Relaxed structures from a DFT study of a free-standing (100) film of 8 cation layers cut from tetragonal (P42/nmc) ZrO2; indexed on a 3.6 × 3.6 × 5.2 Å cell, bare

They can include metastable forms, forms that only their symmetry keeps from distorting, and reference structures, such as a clean host or a free molecule. Many lattices were held, and may come from another functional. Learned potentials proposed many of the starting structures, and made any amorphous part.

A film (32 O and 16 Zr atoms), relaxed in r2SCAN+rVV10:
48
Lattice="5.2038 0 0 0 7.1895 0 0 0 27.1" pbc="T T F"
O 0.328 1.797 7.017
O 0.328 5.392 7.017
O 2.771 1.798 7.082
O 2.771 5.393 7.082
Zr 1.47 0 7.401
Zr 1.47 3.595 7.401
Zr 4.132 1.798 8.57
Zr 4.132 5.393 8.57
O 0.066 0 8.842
O 0.066 3.595 8.842
O 2.748 0.001 8.964
O 2.748 3.596 8.964
O 3.734 1.798 10.716
O 3.734 5.393 10.716
O 1.209 1.798 10.846
O 1.209 5.393 10.846
Zr 2.236 0.001 11.044
Zr 2.236 3.596 11.044
Zr 4.941 1.798 12.374
Zr 4.941 5.393 12.374
O 0.778 0.001 12.586
O 0.778 3.596 12.586
O 3.457 0.001 12.664
O 3.457 3.596 12.664
O 4.348 1.798 14.436
O 4.348 5.393 14.436
O 1.823 1.799 14.514
O 1.823 5.394 14.514
Zr 2.864 0.001 14.726
Zr 2.864 3.596 14.726
Zr 0.365 1.799 16.056
Zr 0.365 5.394 16.056
O 1.393 0.001 16.254
O 1.393 3.596 16.254
O 4.072 0.002 16.384
O 4.072 3.596 16.384
O 5.058 1.799 18.136
O 5.058 5.393 18.136
O 2.537 1.799 18.259
O 2.537 5.394 18.259
Zr 3.674 0.002 18.53
Zr 3.674 3.596 18.53
Zr 1.133 1.799 19.699
Zr 1.133 5.394 19.699
O 5.035 0.001 20.019
O 5.035 3.596 20.019
O 2.274 0.002 20.083
O 2.274 3.597 20.083
